Relaxed crystal structures

YbCuTeF (P4/nmm), relaxed in r2SCAN:
{"group": "P4/nmm", "origin": 2, "cell": {"a": 4.051, "c": 9.123}, "sites": [["Yb", "2c", 0.25, 0.25, 0.3551], ["Cu", "2a", 0.75, 0.25, 0], ["Te", "2c", 0.25, 0.25, 0.8125], ["F", "2b", 0.75, 0.25, 0.5]]}

LaCuSbF (P4/nmm), relaxed in r2SCAN:
{"group": "P4/nmm", "origin": 2, "cell": {"a": 4.233, "c": 8.789}, "sites": [["La", "2c", 0.25, 0.25, 0.3252], ["Cu", "2a", 0.75, 0.25, 0], ["Sb", "2c", 0.25, 0.25, 0.8222], ["F", "2b", 0.75, 0.25, 0.5]]}

LuCuSbF (P4/nmm), relaxed in r2SCAN:
{"group": "P4/nmm", "origin": 2, "cell": {"a": 3.923, "c": 8.97}, "sites": [["Lu", "2c", 0.25, 0.25, 0.3363], ["Cu", "2a", 0.75, 0.25, 0], ["Sb", "2c", 0.25, 0.25, 0.8041], ["F", "2b", 0.75, 0.25, 0.5]]}

CeCuSbF (P4/nmm), relaxed in r2SCAN:
{"group": "P4/nmm", "origin": 2, "cell": {"a": 4.207, "c": 8.766}, "sites": [["Ce", "2c", 0.25, 0.25, 0.3254], ["Cu", "2a", 0.75, 0.25, 0], ["Sb", "2c", 0.25, 0.25, 0.8208], ["F", "2b", 0.75, 0.25, 0.5]]}
